Relaxed point defects in InSnY2Cu8 (P-4m2)

Each is one defect in a periodic cell, named by the atoms that it adds and removes. Nearby atoms may have rearranged, and its site needn't be the most stable one. Unless it was free, the lattice is the bulk crystal's, which may come from another functional.

One Y vacancy (Cu32In4Sn4Y7), relaxed in r2SCAN:
47
Lattice="5.1175 5.1175 -7.1109 5.1175 -5.1175 -7.1109 -5.1175 -5.1175 -7.1109" pbc="T T T"
Cu 3.856 -5.101 -18.682
Cu 5.117 -3.847 -16.889
Y 2.507 -5.068 -15.985
Cu 1.273 -7.676 -15.093
Cu 1.261 -2.559 -15.14
Cu 3.84 -2.559 -15.114
Cu 6.394 -2.559 -15.114
In 0 -9.949 -14.039
In 0 -5.403 -14.039
Cu 2.556 -6.399 -13.328
Cu 2.55 -3.845 -13.334
Cu 2.55 -1.273 -13.334
Cu 7.685 -1.273 -13.334
Y 0 -2.559 -12.543
Y 5.117 -2.559 -12.46
Cu -1.261 -5.134 -11.571
Cu 1.261 -5.134 -11.571
Cu 3.855 -5.115 -11.571
Cu 1.261 0.017 -11.571
Cu 3.855 -0.003 -11.571
Cu 6.38 -0.003 -11.571
Sn -2.264 -7.676 -10.853
Sn 2.264 -7.676 -10.853
Sn -2.536 -2.559 -10.655
Sn 2.536 -2.559 -10.655
Cu 0 -6.388 -9.778
Cu 0 -3.857 -9.77
Cu 0 -1.26 -9.77
Cu 5.117 -3.857 -9.748
Cu 5.117 -1.261 -9.748
Cu 5.117 1.28 -9.742
Y -2.611 -5.167 -8.874
Y 2.611 -5.167 -8.874
Y 2.611 0.05 -8.874
Cu -1.277 -2.559 -7.997
Cu 1.277 -2.559 -7.997
Cu 3.844 -2.559 -7.982
Cu 3.856 2.559 -8.029
In 0 -5.094 -7.126
In 0 -0.023 -7.126
Cu -2.562 -3.836 -6.217
Cu 2.562 -3.836 -6.217
Cu 2.562 -1.281 -6.217
Cu 2.567 1.273 -6.223
Y 0 -2.559 -5.264
Cu 1.263 0.003 -4.46
Cu 0 -1.28 -2.631

One Cu vacancy (Cu31In4Sn4Y8), relaxed in r2SCAN:
47
Lattice="5.1175 5.1175 -7.1109 5.1175 -5.1175 -7.1109 -5.1175 -5.1175 -7.1109" pbc="T T T"
Cu 3.875 -5.117 -18.667
Cu 5.1 -3.864 -16.873
Y 2.571 -5.117 -16.001
Cu 1.274 -7.671 -15.104
Cu 1.274 -2.564 -15.104
Cu 3.838 -2.556 -15.111
Cu 6.392 -2.57 -15.119
Cu 2.553 -6.394 -13.341
Cu 2.553 -3.841 -13.341
Cu 2.559 -1.256 -13.32
Cu 7.688 -1.281 -13.315
Y 5.111 -2.554 -12.465
Y 0.033 -7.729 -12.431
Y 0.033 -2.506 -12.431
Cu -1.253 -5.117 -11.578
Cu 1.266 -5.117 -11.567
Cu 3.841 -5.117 -11.568
Cu 3.876 0 -11.601
Cu 6.392 0 -11.574
Sn 2.581 -7.636 -10.661
Sn 2.581 -2.599 -10.661
Cu -0.009 -6.385 -9.76
Cu 5.107 -3.85 -9.764
Cu -0.009 -3.85 -9.76
Cu -0.017 -1.253 -9.762
Cu 5.122 -1.26 -9.766
Cu 5.122 1.26 -9.766
Y 2.532 0 -8.968
Y -2.576 -5.117 -8.857
Y 2.56 -5.117 -8.849
Cu -1.28 -2.562 -8
Cu 3.847 -2.552 -8
Cu 1.275 -2.547 -8.008
Cu 3.847 2.552 -8
In -5.105 -5.117 -7.116
In -0.004 -5.117 -7.118
In 0.02 0 -7.106
In 5.087 0 -7.099
Cu -2.558 -3.861 -6.209
Cu 2.571 -3.836 -6.204
Cu 2.574 -1.27 -6.241
Cu 2.574 1.27 -6.241
Y -0.006 -2.563 -5.354
Cu 1.263 0 -4.462
Sn 2.551 -2.531 -3.566
Sn 2.551 2.531 -3.566
Cu -0.011 -1.267 -2.653

One In vacancy (Cu32In3Sn4Y8), relaxed in r2SCAN:
47
Lattice="5.1175 5.1175 -7.1109 5.1175 -5.1175 -7.1109 -5.1175 -5.1175 -7.1109" pbc="T T T"
Cu 3.8 -5.117 -18.668
Cu 5.117 -3.846 -16.888
Y 2.546 -5.117 -16.008
Cu 1.265 -7.633 -15.164
Cu 1.265 -2.602 -15.164
Cu 3.834 -2.538 -15.108
Cu 6.401 -2.538 -15.108
In 0 -5.117 -14.11
Cu 2.538 -6.401 -13.335
Cu 2.538 -3.834 -13.335
Cu 2.602 -1.265 -13.28
Cu 7.633 -1.265 -13.28
Y 0 -7.978 -12.676
Y 0 -2.257 -12.676
Y 5.117 -2.546 -12.436
Cu -1.256 -5.117 -11.56
Cu 1.256 -5.117 -11.56
Cu 3.846 -5.117 -11.555
Cu 1.317 0 -11.557
Cu 3.874 0 -11.564
Cu 6.361 0 -11.564
Sn -2.443 -7.56 -10.666
Sn 2.443 -7.56 -10.666
Sn -2.443 -2.675 -10.666
Sn 2.443 -2.675 -10.666
Cu 0 -6.373 -9.773
Cu 0 -3.862 -9.773
Cu 5.117 -3.8 -9.775
Cu 0 -1.272 -9.777
Cu 5.117 -1.243 -9.769
Cu 5.117 1.243 -9.769
Y 2.572 0 -8.897
Y -2.861 -5.117 -8.657
Y 2.861 -5.117 -8.657
Cu 3.852 -2.515 -8.053
Cu 3.852 2.515 -8.053
Cu -1.283 -2.579 -7.997
Cu 1.283 -2.579 -7.997
In 0 -5.117 -7.223
In 0 0 -7.111
Cu -2.515 -3.852 -6.169
Cu 2.515 -3.852 -6.169
Cu 2.579 -1.283 -6.224
Cu 2.579 1.283 -6.224
Y 0 -2.572 -5.325
Cu 1.272 0 -4.445
Cu 0 -1.317 -2.664

One Sn vacancy (Cu32In4Sn3Y8), relaxed in r2SCAN:
47
Lattice="5.1175 5.1175 -7.1109 5.1175 -5.1175 -7.1109 -5.1175 -5.1175 -7.1109" pbc="T T T"
Cu 3.867 -5.099 -18.69
Cu 5.082 -3.829 -16.837
Y 2.559 -5.101 -15.977
Cu 1.268 -7.676 -15.087
Cu 1.294 -2.559 -15.097
Cu 3.823 -2.559 -15.097
Cu 6.332 -2.559 -15.102
Cu 7.676 -1.268 -13.356
Cu 2.559 -6.332 -13.342
Cu 2.559 -3.823 -13.347
Cu 2.559 -1.294 -13.347
Y 0.016 -2.559 -12.467
Y 5.101 -2.559 -12.467
Y 0.326 -7.676 -12.234
Cu -1.25 -5.136 -11.58
Cu 1.288 -5.082 -11.607
Cu 3.829 -5.082 -11.607
Cu 1.288 -0.035 -11.607
Cu 3.829 -0.035 -11.607
Cu 6.368 0.018 -11.58
Sn 2.559 -2.559 -10.523
Cu 0.018 -3.867 -9.753
Cu 5.099 -3.867 -9.753
Cu 0.018 -1.25 -9.753
Cu 5.099 -1.25 -9.753
Cu -0.035 -6.406 -9.726
Cu 5.153 1.288 -9.726
Y 2.559 -5.443 -9.099
Y 2.559 0.326 -9.099
Y -2.559 -5.134 -8.866
Cu -1.268 -2.559 -7.977
Cu 1.284 -2.559 -7.987
Cu 3.833 -2.559 -7.987
Cu 3.903 2.559 -7.991
In 0.09 -5.027 -7.111
In 5.027 -5.027 -7.111
In 0.09 -0.09 -7.111
In 5.027 -0.09 -7.111
Cu -2.559 -3.903 -6.231
Cu 2.559 -3.833 -6.235
Cu 2.559 -1.284 -6.235
Cu 2.559 1.268 -6.245
Y -0.326 -2.559 -5.123
Cu 1.25 -0.018 -4.469
Sn 2.559 -2.559 -3.699
Sn 2.559 2.559 -3.555
Cu 0.035 -1.288 -2.615
